Relaxed crystal structures

NaLuS2 (I41/amd), relaxed in r2SCAN:
{"group": "I4_1/amd", "origin": 1, "cell": {"a": 5.45, "c": 11.351}, "sites": [["Lu", "4a", 0, 0, 0], ["Na", "4b", 0, 0, 0.5], ["S", "8e", 0, 0, 0.2341]]}

RbLuS2 (P63/mmc), relaxed in r2SCAN:
{"group": "P6_3/mmc", "cell": {"a": 3.972, "c": 15.285}, "sites": [["Rb", "2c", "1/3", "2/3", 0.25], ["Lu", "2a", 0, 0, 0], ["S", "4f", "1/3", "2/3", 0.5947]]}

NaLuS2 (P-3m1), relaxed in r2SCAN:
{"group": "P-3m1", "cell": {"a": 3.846, "c": 6.866}, "sites": [["Lu", "1a", 0, 0, 0], ["Na", "1b", 0, 0, 0.5], ["S", "2d", "1/3", "2/3", 0.2209]]}

KLuS2 (P63/mmc), relaxed in r2SCAN:
{"group": "P6_3/mmc", "cell": {"a": 3.945, "c": 14.664}, "sites": [["K", "2c", "1/3", "2/3", 0.25], ["Lu", "2a", 0, 0, 0], ["S", "4f", "1/3", "2/3", 0.5994]]}

CsLuS2 (P63/mmc), relaxed in r2SCAN:
{"group": "P6_3/mmc", "cell": {"a": 3.997, "c": 16.044}, "sites": [["Cs", "2c", "1/3", "2/3", 0.25], ["Lu", "2a", 0, 0, 0], ["S", "4f", "1/3", "2/3", 0.5895]]}

NaLuS2 (C2/m), relaxed in r2SCAN:
{"group": "C2/m", "cell": {"a": 6.94, "b": 11.569, "c": 6.767, "beta": 110.69}, "sites": [["Na", "2a", 0, 0, 0], ["Lu", "4g", 0, 0.3285, 0], ["Lu", "2d", 0, 0.5, 0.5], ["Na", "4h", 0, 0.1604, 0.5], ["S", "4i", 0.7177, 0, 0.2474], ["S", "8j", 0.2647, 0.1674, 0.2398]]}

NaYS2 (C2/m), relaxed in r2SCAN:
{"group": "C2/m", "cell": {"a": 7.032, "b": 11.794, "c": 6.904, "beta": 110.79}, "sites": [["Na", "2a", 0, 0, 0], ["Y", "4g", 0, 0.3289, 0], ["Y", "2d", 0, 0.5, 0.5], ["Na", "4h", 0, 0.1615, 0.5], ["S", "4i", 0.7219, 0, 0.2486], ["S", "8j", 0.2632, 0.1671, 0.2408]]}
